Relaxed structures from a DFT study of an adlayer of CoCp on Co(0001)

They can include metastable forms and reference structures, such as a clean host or a free molecule. Learned potentials proposed many of the starting structures, and made any amorphous part.

A slab (C5Co65H5, net moment 104.6 μB), relaxed in rev-vdW-DF2 with the first 32 atoms held:
75
Lattice="9.913 0 0 -4.9565 8.5849 0 0 0 25" pbc="T T F"
Co 0 1.431 6
Co 2.478 1.431 6
Co 4.957 1.431 6
Co 7.435 1.431 6
Co -1.239 3.577 6
Co 1.239 3.577 6
Co 3.717 3.577 6
Co 6.196 3.577 6
Co -2.478 5.723 6
Co 0 5.723 6
Co 2.478 5.723 6
Co 4.957 5.723 6
Co -3.717 7.87 6
Co -1.239 7.87 6
Co 1.239 7.87 6
Co 3.717 7.87 6
Co 1.239 0.715 8.001
Co 3.717 0.715 8.001
Co 6.196 0.715 8.001
Co 8.674 0.715 8.001
Co 0 2.862 8.001
Co 2.478 2.862 8.001
Co 4.957 2.862 8.001
Co 7.435 2.862 8.001
Co -1.239 5.008 8.001
Co 1.239 5.008 8.001
Co 3.717 5.008 8.001
Co 6.196 5.008 8.001
Co -2.478 7.154 8.001
Co 0 7.154 8.001
Co 2.478 7.154 8.001
Co 4.957 7.154 8.001
Co 0.016 1.423 10.025
Co 7.43 1.424 10.028
Co -1.234 3.571 10.036
Co 1.245 3.574 10.04
Co 6.201 3.573 10.04
Co -2.474 5.721 10.035
Co 0.008 5.722 10.036
Co 2.492 5.713 10.025
Co 4.955 5.714 10.027
Co -3.71 7.875 10.027
Co -1.234 7.867 10.041
Co 1.243 7.877 10.028
Co 2.486 1.428 10.053
Co 4.961 1.428 10.055
Co 3.723 3.571 10.053
Co 3.723 7.866 10.074
Co 1.233 0.707 12.001
Co 3.722 0.709 11.991
Co 6.211 0.706 12.004
Co 8.68 0.79 11.996
Co 0.007 2.868 11.975
Co 2.479 2.861 11.989
Co 4.964 2.861 11.991
Co 7.436 2.868 11.977
Co -1.234 5.005 11.981
Co 1.237 4.999 11.975
Co 3.721 5.016 12
Co 6.206 4.999 11.976
Co -2.466 7.149 11.977
Co -0.005 7.15 11.978
Co 2.419 7.111 11.998
Co 5.023 7.115 11.998
Co 3.709 7.878 13.697
C 8.313 0.441 15.427
H 0.64 0.625 15.385
H 7.984 1.477 15.418
H 3 5.682 15.39
H 5.581 6.502 15.375
C 3.343 6.713 15.415
C 4.706 7.146 15.403
H 1.423 7.879 15.419
C 2.51 7.874 15.429
C 4.714 8.575 15.413

A slab (C5Co65H5, net moment 104.6 μB), relaxed in rev-vdW-DF2 with the first 32 atoms held:
75
Lattice="9.913 0 0 -4.9565 8.5849 0 0 0 25" pbc="T T F"
Co 0 1.431 6
Co 2.478 1.431 6
Co 4.957 1.431 6
Co 7.435 1.431 6
Co -1.239 3.577 6
Co 1.239 3.577 6
Co 3.717 3.577 6
Co 6.196 3.577 6
Co -2.478 5.723 6
Co 0 5.723 6
Co 2.478 5.723 6
Co 4.957 5.723 6
Co -3.717 7.87 6
Co -1.239 7.87 6
Co 1.239 7.87 6
Co 3.717 7.87 6
Co 1.239 0.715 8.001
Co 3.717 0.715 8.001
Co 6.196 0.715 8.001
Co 8.674 0.715 8.001
Co 0 2.862 8.001
Co 2.478 2.862 8.001
Co 4.957 2.862 8.001
Co 7.435 2.862 8.001
Co -1.239 5.008 8.001
Co 1.239 5.008 8.001
Co 3.717 5.008 8.001
Co 6.196 5.008 8.001
Co -2.478 7.154 8.001
Co 0 7.154 8.001
Co 2.478 7.154 8.001
Co 4.957 7.154 8.001
Co 0.016 1.424 10.024
Co 7.43 1.424 10.029
Co -1.233 3.571 10.035
Co 1.245 3.573 10.04
Co 6.201 3.574 10.041
Co -2.474 5.721 10.036
Co 0.009 5.722 10.035
Co 2.493 5.712 10.024
Co 4.955 5.715 10.028
Co -3.71 7.875 10.028
Co -1.234 7.867 10.041
Co 1.243 7.878 10.028
Co 2.487 1.428 10.053
Co 4.962 1.428 10.055
Co 3.724 3.571 10.053
Co 3.723 7.866 10.074
Co 1.236 0.708 11.998
Co 3.723 0.709 11.991
Co 6.214 0.705 12.008
Co 8.684 0.79 11.996
Co 0.007 2.868 11.975
Co 2.48 2.861 11.989
Co 4.965 2.86 11.991
Co 7.436 2.868 11.978
Co -1.234 5.005 11.981
Co 1.237 4.998 11.974
Co 3.722 5.016 12
Co 6.206 5 11.977
Co -2.467 7.149 11.977
Co -0.006 7.149 11.978
Co 2.416 7.107 11.993
Co 5.019 7.119 12.002
Co 3.688 7.878 13.697
C 9.008 0.447 15.421
H 6.766 0.606 15.409
H -0.588 1.486 15.408
H 4.444 5.691 15.383
H 1.854 6.484 15.397
C 4.09 6.719 15.411
C 2.722 7.137 15.416
H -3.916 7.905 15.391
C 4.911 7.889 15.413
C 2.699 8.567 15.426

A slab (C5Co65H5, net moment 105.5 μB), relaxed in rev-vdW-DF2 with the first 32 atoms held:
75
Lattice="9.913 0 0 -4.9565 8.5849 0 0 0 25" pbc="T T F"
Co 0 1.431 6
Co 2.478 1.431 6
Co 4.957 1.431 6
Co 7.435 1.431 6
Co -1.239 3.577 6
Co 1.239 3.577 6
Co 3.717 3.577 6
Co 6.196 3.577 6
Co -2.478 5.723 6
Co 0 5.723 6
Co 2.478 5.723 6
Co 4.957 5.723 6
Co -3.717 7.87 6
Co -1.239 7.87 6
Co 1.239 7.87 6
Co 3.717 7.87 6
Co 1.239 0.715 8.001
Co 3.717 0.715 8.001
Co 6.196 0.715 8.001
Co 8.674 0.715 8.001
Co 0 2.862 8.001
Co 2.478 2.862 8.001
Co 4.957 2.862 8.001
Co 7.435 2.862 8.001
Co -1.239 5.008 8.001
Co 1.239 5.008 8.001
Co 3.717 5.008 8.001
Co 6.196 5.008 8.001
Co -2.478 7.154 8.001
Co 0 7.154 8.001
Co 2.478 7.154 8.001
Co 4.957 7.154 8.001
Co 2.475 1.423 10.04
Co 4.963 1.431 10.032
Co 7.46 1.395 10.002
Co 3.718 3.573 10.03
Co 6.192 3.589 10.024
Co -2.484 5.722 10.036
Co 0.028 5.728 9.991
Co 2.495 5.715 10.033
Co 4.971 5.713 10.038
Co -3.709 7.884 10.043
Co -1.232 7.866 10.031
Co 1.244 7.864 10.029
Co 3.732 7.878 10.05
Co -0.013 1.447 10.106
Co -1.219 3.566 10.057
Co 1.219 3.564 10.062
Co 7.351 2.781 11.902
Co -1.197 5.096 11.935
Co 1.247 0.723 12.025
Co 3.724 0.714 11.97
Co 6.173 0.691 11.963
Co 2.502 2.883 11.95
Co 4.946 2.865 11.986
Co 1.255 5.025 11.965
Co 3.736 5.003 11.982
Co 2.481 7.137 11.957
Co 4.976 7.103 11.952
Co -2.476 7.155 11.982
Co 0.005 7.165 11.969
Co 8.648 0.682 12.09
Co 6.241 4.989 12.08
Co -0.008 2.903 12.186
Co -1.99 3.935 13.662
H 1.206 0.779 13.905
C 0.227 1.343 13.858
C 8.896 0.688 14.26
C 0.179 2.705 14.374
H 3.813 8.193 14.353
H 1.064 3.308 14.575
C 8.125 1.625 14.992
C -1.07 2.848 15.106
H 7.162 1.411 15.455
H -1.244 3.6 15.886

A slab (C5Co65H5, net moment 105.3 μB), relaxed in rev-vdW-DF2 with the first 32 atoms held:
75
Lattice="9.913 0 0 -4.9565 8.5849 0 0 0 25" pbc="T T F"
Co 0 1.431 6
Co 2.478 1.431 6
Co 4.957 1.431 6
Co 7.435 1.431 6
Co -1.239 3.577 6
Co 1.239 3.577 6
Co 3.717 3.577 6
Co 6.196 3.577 6
Co -2.478 5.723 6
Co 0 5.723 6
Co 2.478 5.723 6
Co 4.957 5.723 6
Co -3.717 7.87 6
Co -1.239 7.87 6
Co 1.239 7.87 6
Co 3.717 7.87 6
Co 1.239 0.715 8.001
Co 3.717 0.715 8.001
Co 6.196 0.715 8.001
Co 8.674 0.715 8.001
Co 0 2.862 8.001
Co 2.478 2.862 8.001
Co 4.957 2.862 8.001
Co 7.435 2.862 8.001
Co -1.239 5.008 8.001
Co 1.239 5.008 8.001
Co 3.717 5.008 8.001
Co 6.196 5.008 8.001
Co -2.478 7.154 8.001
Co 0 7.154 8.001
Co 2.478 7.154 8.001
Co 4.957 7.154 8.001
Co 0.005 1.424 10.044
Co 2.486 1.424 10.044
Co -1.224 3.576 10.014
Co 1.246 3.571 10.044
Co 3.718 3.577 10.018
Co -2.475 5.719 10.042
Co 0.006 5.719 10.041
Co 2.487 5.72 10.044
Co 4.966 5.721 10.043
Co -3.711 7.866 10.043
Co -1.234 7.87 10.043
Co 1.247 7.855 10.012
Co 3.726 7.869 10.044
Co 4.965 1.43 10.05
Co 7.44 1.428 10.051
Co 6.201 3.57 10.05
Co 1.243 0.714 11.983
Co 3.73 0.718 12.006
Co 6.195 0.651 11.998
Co 8.668 0.72 12.009
Co 0.012 2.861 11.98
Co 2.478 2.859 11.98
Co 4.917 2.886 12.011
Co 7.486 2.893 12.004
Co -1.23 5.011 11.976
Co 1.245 5.005 11.985
Co 3.72 5.01 11.98
Co 6.2 4.998 12.003
Co 0.002 7.144 11.976
Co 2.486 7.143 11.98
Co -2.471 7.151 11.982
Co 4.96 7.152 11.983
Co 6.224 2.117 13.735
H 4.157 1.076 15.432
H 4.572 3.75 15.433
C 6.398 0.924 15.48
C 5.124 1.572 15.464
H 8.48 1.772 15.476
C 7.406 1.938 15.486
C 5.343 2.984 15.458
C 6.755 3.209 15.472
H 7.248 4.178 15.453
H 1.612 8.436 15.472

A slab (C10Co66H10, net moment 105.8 μB), relaxed in rev-vdW-DF2 with the first 32 atoms held:
86
Lattice="9.913 0 0 -4.9565 8.5849 0 0 0 25" pbc="T T F"
Co 0 1.431 6
Co 2.478 1.431 6
Co 4.957 1.431 6
Co 7.435 1.431 6
Co -1.239 3.577 6
Co 1.239 3.577 6
Co 3.717 3.577 6
Co 6.196 3.577 6
Co -2.478 5.723 6
Co 0 5.723 6
Co 2.478 5.723 6
Co 4.957 5.723 6
Co -3.717 7.87 6
Co -1.239 7.87 6
Co 1.239 7.87 6
Co 3.717 7.87 6
Co 1.239 0.715 8.001
Co 3.717 0.715 8.001
Co 6.196 0.715 8.001
Co 8.674 0.715 8.001
Co 0 2.862 8.001
Co 2.478 2.862 8.001
Co 4.957 2.862 8.001
Co 7.435 2.862 8.001
Co -1.239 5.008 8.001
Co 1.239 5.008 8.001
Co 3.717 5.008 8.001
Co 6.196 5.008 8.001
Co -2.478 7.154 8.001
Co 0 7.154 8.001
Co 2.478 7.154 8.001
Co 4.957 7.154 8.001
Co 2.469 1.423 10.044
Co 7.448 1.39 9.987
Co -1.209 3.588 10.022
Co 1.235 3.575 10.036
Co 3.734 3.576 10.038
Co 6.184 3.577 10.022
Co -2.453 5.738 10.008
Co -0.004 5.729 10.046
Co 2.47 5.734 10.01
Co 4.945 5.728 10.031
Co -1.236 7.884 10.044
Co 1.229 7.872 10.041
Co -0.017 1.439 10.06
Co 4.958 1.451 10.065
Co -3.723 7.873 10.056
Co 3.729 7.877 10.057
Co 7.447 2.806 11.857
Co 2.52 2.871 11.942
Co 6.248 5.064 11.933
Co 1.226 0.71 12.016
Co 3.723 0.735 11.989
Co 6.172 0.722 11.982
Co -1.271 5.003 12.042
Co 1.224 5.014 11.957
Co 3.648 5.008 11.984
Co 4.956 7.098 12.026
Co -2.465 7.17 11.98
Co -0.014 7.153 11.987
Co 2.462 7.154 11.958
Co 8.639 0.71 12.065
Co 0.03 2.9 12.063
Co 4.973 2.92 12.121
C 0.02 1.523 13.78
Co 6.981 3.738 13.76
Co 4.975 5.005 13.858
H 0.932 0.894 13.957
C 8.596 1.006 14.114
C 0.046 2.942 14.143
H 0.968 3.442 14.444
H 3.485 8.57 14.464
C 7.864 2.092 14.775
C -1.219 3.255 14.82
H 2.689 6.385 14.975
C 3.608 5.871 15.247
H 5.152 7.514 15.282
C 4.902 6.463 15.394
H 7.045 1.864 15.46
H 2.935 3.735 15.457
C 3.732 4.472 15.496
H -1.27 4.047 15.575
C 5.098 4.197 15.818
C 5.823 5.433 15.756
H -3.039 5.586 15.989
H 5.486 3.23 16.128

A slab (C10Co66H10, net moment 107.3 μB), relaxed in rev-vdW-DF2 with the first 32 atoms held:
86
Lattice="9.913 0 0 -4.9565 8.5849 0 0 0 25" pbc="T T F"
Co 0 1.431 6
Co 2.478 1.431 6
Co 4.957 1.431 6
Co 7.435 1.431 6
Co -1.239 3.577 6
Co 1.239 3.577 6
Co 3.717 3.577 6
Co 6.196 3.577 6
Co -2.478 5.723 6
Co 0 5.723 6
Co 2.478 5.723 6
Co 4.957 5.723 6
Co -3.717 7.87 6
Co -1.239 7.87 6
Co 1.239 7.87 6
Co 3.717 7.87 6
Co 1.239 0.715 8.001
Co 3.717 0.715 8.001
Co 6.196 0.715 8.001
Co 8.674 0.715 8.001
Co 0 2.862 8.001
Co 2.478 2.862 8.001
Co 4.957 2.862 8.001
Co 7.435 2.862 8.001
Co -1.239 5.008 8.001
Co 1.239 5.008 8.001
Co 3.717 5.008 8.001
Co 6.196 5.008 8.001
Co -2.478 7.154 8.001
Co 0 7.154 8.001
Co 2.478 7.154 8.001
Co 4.957 7.154 8.001
Co 0.006 1.416 10.039
Co 2.474 1.425 10.039
Co 4.962 1.423 10.023
Co 7.449 1.432 10.043
Co -1.241 3.582 10.037
Co 1.253 3.58 10.043
Co 3.719 3.58 10.026
Co 6.202 3.579 10.016
Co 0 5.711 10.047
Co 2.483 5.718 10.034
Co 4.958 5.722 10.047
Co -1.236 7.862 10.039
Co 1.241 7.867 10.031
Co 3.725 7.871 10.032
Co -2.466 5.723 10.053
Co -3.708 7.87 10.053
Co 4.965 2.856 11.924
Co 2.481 7.162 11.946
Co 1.24 0.725 12.033
Co 3.724 0.706 11.962
Co 6.206 0.715 11.977
Co 8.684 0.711 12.035
Co -0.002 2.849 11.977
Co 2.509 2.832 12.006
Co 7.422 2.881 12.003
Co -1.225 4.993 12.043
Co 1.237 5.036 12.022
Co 3.713 5.005 11.993
Co 6.201 5.01 11.968
Co 0.002 7.15 11.972
Co -2.471 7.153 11.991
Co 4.959 7.163 11.98
Co -1.172 2.299 13.915
Co 1.184 3.506 13.882
H 3.787 5.132 14.141
H 6.233 0.607 14.224
H 6.055 3.288 14.649
C 3.004 4.551 14.648
C 6.975 1.234 14.732
H 3.849 2.463 14.676
C 6.857 2.638 14.986
C 3.07 3.159 14.975
H 1.513 6.136 15.201
C 1.838 5.1 15.263
C 8.157 0.76 15.375
H 3.566 8.322 15.364
C 1.956 2.856 15.798
C 7.958 3.025 15.793
C 8.755 1.864 16.039
C 1.199 4.055 15.98
H 1.745 1.875 16.213
H -1.775 4.033 16.156
H 0.31 4.167 16.591
H -0.273 1.814 16.663

A slab (C10Co66H10, net moment 106.2 μB), relaxed in rev-vdW-DF2 with the first 32 atoms held:
86
Lattice="9.913 0 0 -4.9565 8.5849 0 0 0 25" pbc="T T F"
Co 0 1.431 6
Co 2.478 1.431 6
Co 4.957 1.431 6
Co 7.435 1.431 6
Co -1.239 3.577 6
Co 1.239 3.577 6
Co 3.717 3.577 6
Co 6.196 3.577 6
Co -2.478 5.723 6
Co 0 5.723 6
Co 2.478 5.723 6
Co 4.957 5.723 6
Co -3.717 7.87 6
Co -1.239 7.87 6
Co 1.239 7.87 6
Co 3.717 7.87 6
Co 1.239 0.715 8.001
Co 3.717 0.715 8.001
Co 6.196 0.715 8.001
Co 8.674 0.715 8.001
Co 0 2.862 8.001
Co 2.478 2.862 8.001
Co 4.957 2.862 8.001
Co 7.435 2.862 8.001
Co -1.239 5.008 8.001
Co 1.239 5.008 8.001
Co 3.717 5.008 8.001
Co 6.196 5.008 8.001
Co -2.478 7.154 8.001
Co 0 7.154 8.001
Co 2.478 7.154 8.001
Co 4.957 7.154 8.001
Co 0.009 1.421 10.031
Co 4.954 1.428 10.04
Co 7.448 1.433 10.017
Co -1.229 3.574 10.034
Co 3.691 3.579 10.044
Co 6.22 3.581 9.99
Co -2.465 5.724 10.03
Co 0.02 5.71 10.012
Co 4.948 5.707 10.035
Co -3.714 7.863 10.032
Co -1.228 7.862 10.013
Co 3.712 7.868 10.036
Co 2.49 1.439 10.066
Co 1.26 3.566 10.062
Co 2.494 5.733 10.053
Co 1.235 7.877 10.064
Co 5 2.938 11.917
Co 3.692 0.641 12.013
Co 1.224 0.688 11.975
Co 8.672 0.717 11.973
Co 6.238 0.789 12.019
Co -0.028 2.84 11.956
Co 7.438 2.872 11.978
Co -1.244 4.997 11.966
Co 1.244 5.012 11.974
Co 6.22 5.02 11.96
Co -2.493 7.146 11.973
Co -0.043 7.091 11.998
Co 2.454 7.214 12.024
Co 4.941 7.153 11.959
Co 2.451 2.797 12.142
Co 3.753 5.005 12.052
C 2.283 4.362 13.744
Co 4.643 1.744 13.766
H 1.446 5.114 13.816
Co 0.677 8.161 13.872
C 3.656 4.732 14.111
C 2.038 3.016 14.232
H 1.038 2.633 14.443
H 3.962 5.751 14.363
C 4.212 3.606 14.849
C 3.207 2.598 14.975
H -0.316 5.872 15.357
H 2.361 6.309 15.411
H 5.1 3.71 15.474
C 0.18 6.831 15.488
C 1.591 7.065 15.497
H 7.741 0.361 15.728
C -0.471 8.079 15.688
H -1.546 8.226 15.737
C 1.818 8.453 15.689
C 5.501 0.507 15.811
H 3.157 1.833 15.752
H 5.362 1.541 16.12

A slab (C10Co66H10, net moment 106.4 μB), relaxed in rev-vdW-DF2 with the first 32 atoms held:
86
Lattice="9.913 0 0 -4.9565 8.5849 0 0 0 25" pbc="T T F"
Co 0 1.431 6
Co 2.478 1.431 6
Co 4.957 1.431 6
Co 7.435 1.431 6
Co -1.239 3.577 6
Co 1.239 3.577 6
Co 3.717 3.577 6
Co 6.196 3.577 6
Co -2.478 5.723 6
Co 0 5.723 6
Co 2.478 5.723 6
Co 4.957 5.723 6
Co -3.717 7.87 6
Co -1.239 7.87 6
Co 1.239 7.87 6
Co 3.717 7.87 6
Co 1.239 0.715 8.001
Co 3.717 0.715 8.001
Co 6.196 0.715 8.001
Co 8.674 0.715 8.001
Co 0 2.862 8.001
Co 2.478 2.862 8.001
Co 4.957 2.862 8.001
Co 7.435 2.862 8.001
Co -1.239 5.008 8.001
Co 1.239 5.008 8.001
Co 3.717 5.008 8.001
Co 6.196 5.008 8.001
Co -2.478 7.154 8.001
Co 0 7.154 8.001
Co 2.478 7.154 8.001
Co 4.957 7.154 8.001
Co 4.948 1.423 10.026
Co 7.449 1.424 10.021
Co -1.239 3.579 10.02
Co 3.728 3.579 10.008
Co 6.201 3.574 10.032
Co -2.47 5.725 10.039
Co 0.015 5.718 10.03
Co 2.471 5.717 10.027
Co 4.96 5.724 10.031
Co -3.713 7.866 10.022
Co -1.234 7.881 10.034
Co 3.722 7.88 10.024
Co 0.01 1.434 10.069
Co 2.477 1.429 10.065
Co 1.24 3.571 10.06
Co 1.239 7.866 10.072
Co 1.237 0.662 12.035
Co 3.724 0.708 12.027
Co 8.677 0.716 12.011
Co 6.197 0.786 11.98
Co -0.044 2.887 12.03
Co 2.529 2.89 11.992
Co 4.964 2.872 11.958
Co 7.433 2.871 11.965
Co -1.246 5.005 11.974
Co 1.237 5.013 12.015
Co 3.731 5.008 11.956
Co 6.198 5.007 11.979
Co -2.483 7.147 11.979
Co -0.059 7.115 12.018
Co 2.537 7.122 11.991
Co 4.964 7.146 11.968
Co 1.234 7.895 13.71
Co 1.289 2.17 13.773
H 8.401 0.708 14.797
H 2.446 4.548 14.896
H 3.863 2.267 15.039
C 7.517 0.162 15.111
H 5.964 1.77 15.189
C 2.053 3.578 15.184
C 6.214 0.719 15.295
C 2.805 2.366 15.26
H 3.312 6.642 15.271
C 2.48 7.338 15.337
C 0.696 3.277 15.518
H -0.138 3.975 15.536
C 1.915 1.317 15.645
C 0.369 8.236 15.627
C 1.123 7.025 15.654
H 2.163 0.269 15.779
C 0.621 1.886 15.817
H -0.695 8.321 15.82
H 0.728 6.04 15.879
H -0.264 1.353 16.146

A slab (C15Co67H15, net moment 107.5 μB), relaxed in rev-vdW-DF2 with the first 32 atoms held:
97
Lattice="9.913 0 0 -4.9565 8.5849 0 0 0 25" pbc="T T F"
Co 0 1.431 6
Co 2.478 1.431 6
Co 4.957 1.431 6
Co 7.435 1.431 6
Co -1.239 3.577 6
Co 1.239 3.577 6
Co 3.717 3.577 6
Co 6.196 3.577 6
Co -2.478 5.723 6
Co 0 5.723 6
Co 2.478 5.723 6
Co 4.957 5.723 6
Co -3.717 7.87 6
Co -1.239 7.87 6
Co 1.239 7.87 6
Co 3.717 7.87 6
Co 1.239 0.715 8.001
Co 3.717 0.715 8.001
Co 6.196 0.715 8.001
Co 8.674 0.715 8.001
Co 0 2.862 8.001
Co 2.478 2.862 8.001
Co 4.957 2.862 8.001
Co 7.435 2.862 8.001
Co -1.239 5.008 8.001
Co 1.239 5.008 8.001
Co 3.717 5.008 8.001
Co 6.196 5.008 8.001
Co -2.478 7.154 8.001
Co 0 7.154 8.001
Co 2.478 7.154 8.001
Co 4.957 7.154 8.001
Co 0.005 1.387 10.036
Co 2.461 1.42 10.024
Co 4.965 1.449 10.031
Co 7.458 1.414 10.015
Co -1.255 3.592 9.966
Co 1.243 3.583 10.004
Co 3.725 3.577 10.045
Co -2.497 5.713 10.042
Co 0.011 5.722 10.047
Co 2.498 5.716 10.024
Co -1.227 7.861 10.017
Co 1.238 7.859 10.02
Co 6.168 3.603 10.054
Co 4.97 5.731 10.079
Co -3.711 7.878 10.059
Co 3.715 7.878 10.057
Co 3.726 0.7 11.93
Co 6.204 0.698 11.933
Co 7.412 2.84 11.908
Co -0.054 2.856 11.857
Co -2.449 7.136 11.943
Co 2.455 7.137 11.946
Co 2.446 2.848 11.951
Co -1.23 5.04 11.995
Co 1.299 5.008 12.026
Co 3.734 4.997 12.006
Co 0.002 7.157 12.022
Co 4.946 7.196 11.985
Co 1.298 0.732 12.112
Co 8.657 0.762 12.127
Co 4.944 2.817 12.065
Co 6.236 4.995 12.142
Co 0.902 3.315 13.795
Co -1.428 3.588 13.8
C 4.807 4.345 13.844
C -4.888 8.486 13.791
H 3.861 4.952 13.906
H 4.838 7.382 13.892
Co 0.059 5.605 13.966
C 1.365 0.449 14.195
C 8.937 0.827 14.24
H 3.892 2.328 14.32
C 4.794 2.939 14.26
C 6.059 4.91 14.326
H -2.73 8.394 14.402
H 7.96 0.482 14.578
H 6.215 5.965 14.55
H 2.471 7.08 14.706
H 0.11 8.417 14.71
C 1.13 1.676 14.946
C -0.311 1.931 14.963
C 5.98 2.683 14.979
C 6.773 3.861 15.029
C 1.528 6.72 15.108
C 0.282 7.42 15.11
H 6.226 1.74 15.466
C 1.325 5.449 15.72
C -0.692 6.586 15.739
H 1.804 1.987 15.753
H 7.48 4.073 15.838
H -0.778 2.337 15.866
H 2.097 4.707 15.918
H -1.735 6.837 15.914
C -0.048 5.372 16.117
H -0.497 4.551 16.671

A slab (C15Co67H15, net moment 108.2 μB), relaxed in rev-vdW-DF2 with the first 32 atoms held:
97
Lattice="9.913 0 0 -4.9565 8.5849 0 0 0 25" pbc="T T F"
Co 0 1.431 6
Co 2.478 1.431 6
Co 4.957 1.431 6
Co 7.435 1.431 6
Co -1.239 3.577 6
Co 1.239 3.577 6
Co 3.717 3.577 6
Co 6.196 3.577 6
Co -2.478 5.723 6
Co 0 5.723 6
Co 2.478 5.723 6
Co 4.957 5.723 6
Co -3.717 7.87 6
Co -1.239 7.87 6
Co 1.239 7.87 6
Co 3.717 7.87 6
Co 1.239 0.715 8.001
Co 3.717 0.715 8.001
Co 6.196 0.715 8.001
Co 8.674 0.715 8.001
Co 0 2.862 8.001
Co 2.478 2.862 8.001
Co 4.957 2.862 8.001
Co 7.435 2.862 8.001
Co -1.239 5.008 8.001
Co 1.239 5.008 8.001
Co 3.717 5.008 8.001
Co 6.196 5.008 8.001
Co -2.478 7.154 8.001
Co 0 7.154 8.001
Co 2.478 7.154 8.001
Co 4.957 7.154 8.001
Co 2.471 1.426 10.023
Co 4.961 1.447 10.031
Co 7.443 1.423 9.995
Co -1.232 3.567 10.02
Co 1.239 3.579 10.004
Co -2.499 5.718 10.023
Co 0.018 5.723 10.035
Co 2.501 5.719 10.022
Co -3.714 7.884 10.033
Co -1.236 7.862 10.02
Co 1.242 7.859 10.019
Co 3.726 7.862 10.015
Co -0.004 1.437 10.083
Co 3.736 3.574 10.053
Co 6.194 3.589 10.087
Co 4.98 5.712 10.071
Co 3.702 0.707 11.936
Co 6.187 0.704 11.93
Co 2.454 2.85 11.929
Co -1.265 5.043 11.945
Co 4.957 7.19 11.947
Co 1.238 0.741 12.041
Co 8.622 0.668 12.013
Co 7.449 2.784 11.977
Co 1.299 4.997 11.988
Co 3.74 5.012 12.002
Co 2.467 7.146 11.955
Co -2.486 7.168 11.955
Co -0.019 7.176 12.001
Co 4.949 2.819 12.075
Co 0.042 2.943 12.058
Co 6.248 5.003 12.149
Co -1.516 3.707 13.82
C 4.782 4.405 13.809
Co 0.049 5.585 13.845
Co -0.315 1.536 13.887
H 3.843 5.037 13.862
H 3.822 2.415 14.328
C 4.734 3.013 14.267
C 6.033 4.964 14.315
H 2.358 7.311 14.435
H 6.203 6.021 14.51
H -0.088 8.424 14.643
H 2.09 0.097 14.696
H 4.686 7.334 14.797
C 1.49 6.844 14.899
C 5.899 2.756 15.021
C 0.192 7.437 15.007
C 1.145 0.482 15.077
C 6.706 3.922 15.067
C 4.859 8.355 15.127
H 6.12 1.817 15.525
C 1.445 5.557 15.507
C 0.928 1.778 15.629
H 2.278 4.864 15.6
C 8.838 0.624 15.702
H 1.673 2.563 15.726
C -0.654 6.514 15.684
H 7.801 0.367 15.894
H 7.407 4.138 15.882
H -1.7 6.674 15.938
C -0.448 1.865 16.009
C 0.12 5.354 15.995
H -0.924 2.686 16.534
H -0.211 4.505 16.581

A slab (C15Co67H15, net moment 108.5 μB), relaxed in rev-vdW-DF2 with the first 32 atoms held:
97
Lattice="9.913 0 0 -4.9565 8.5849 0 0 0 25" pbc="T T F"
Co 0 1.431 6
Co 2.478 1.431 6
Co 4.957 1.431 6
Co 7.435 1.431 6
Co -1.239 3.577 6
Co 1.239 3.577 6
Co 3.717 3.577 6
Co 6.196 3.577 6
Co -2.478 5.723 6
Co 0 5.723 6
Co 2.478 5.723 6
Co 4.957 5.723 6
Co -3.717 7.87 6
Co -1.239 7.87 6
Co 1.239 7.87 6
Co 3.717 7.87 6
Co 1.239 0.715 8.001
Co 3.717 0.715 8.001
Co 6.196 0.715 8.001
Co 8.674 0.715 8.001
Co 0 2.862 8.001
Co 2.478 2.862 8.001
Co 4.957 2.862 8.001
Co 7.435 2.862 8.001
Co -1.239 5.008 8.001
Co 1.239 5.008 8.001
Co 3.717 5.008 8.001
Co 6.196 5.008 8.001
Co -2.478 7.154 8.001
Co 0 7.154 8.001
Co 2.478 7.154 8.001
Co 4.957 7.154 8.001
Co 2.472 1.435 10.037
Co 4.964 1.443 10.037
Co 7.446 1.4 9.985
Co -1.236 3.586 10.014
Co 1.246 3.579 10.032
Co 6.163 3.595 10.042
Co 0 5.711 10.025
Co 2.509 5.718 10.005
Co -3.709 7.874 10.02
Co -1.234 7.863 10.028
Co 1.238 7.855 10.027
Co 3.73 7.878 10.036
Co 0.003 1.432 10.065
Co 3.717 3.565 10.066
Co -2.486 5.699 10.066
Co 4.98 5.717 10.074
Co 3.703 0.697 11.946
Co 6.201 0.688 11.949
Co 7.399 2.79 11.866
Co -2.48 7.148 11.947
Co 2.494 7.164 11.93
Co 1.247 0.719 12.028
Co 8.664 0.742 12.048
Co -0.003 2.909 12.023
Co 2.406 2.854 12.01
Co 1.287 5.042 11.952
Co 3.74 5.009 11.993
Co -0.01 7.139 11.974
Co 4.972 7.187 11.955
Co 4.923 2.807 12.061
Co -1.224 5.014 12.056
Co 6.252 4.971 12.161
Co -1.66 3.397 13.805
C 4.794 4.258 13.822
H 3.922 4.955 13.904
Co 0.14 1.674 14.011
Co 0.428 4.404 14.01
C 4.612 2.851 14.196
H 4.997 7.269 14.199
H 3.637 2.358 14.256
H -0.012 7.356 14.339
C 6.084 4.677 14.379
H 2.535 6.487 14.409
H 6.315 5.703 14.661
C 5.082 8.198 14.767
C 5.742 2.443 14.943
C 1.692 5.996 14.891
C 0.343 6.459 14.854
H -2.61 8.521 14.884
C 6.637 3.534 15.086
H 7.894 0.088 15.216
C 1.343 0.258 15.154
C 8.946 0.334 15.328
H 5.87 1.457 15.392
C 1.742 4.833 15.71
C -0.444 5.586 15.658
H 7.346 3.619 15.918
H 2.633 4.256 15.946
H -1.503 5.707 15.871
C 1 1.374 15.964
C -0.427 1.42 16.07
C 0.424 4.595 16.196
H 1.705 2.056 16.429
H -1.01 2.121 16.66
H 0.141 3.818 16.897
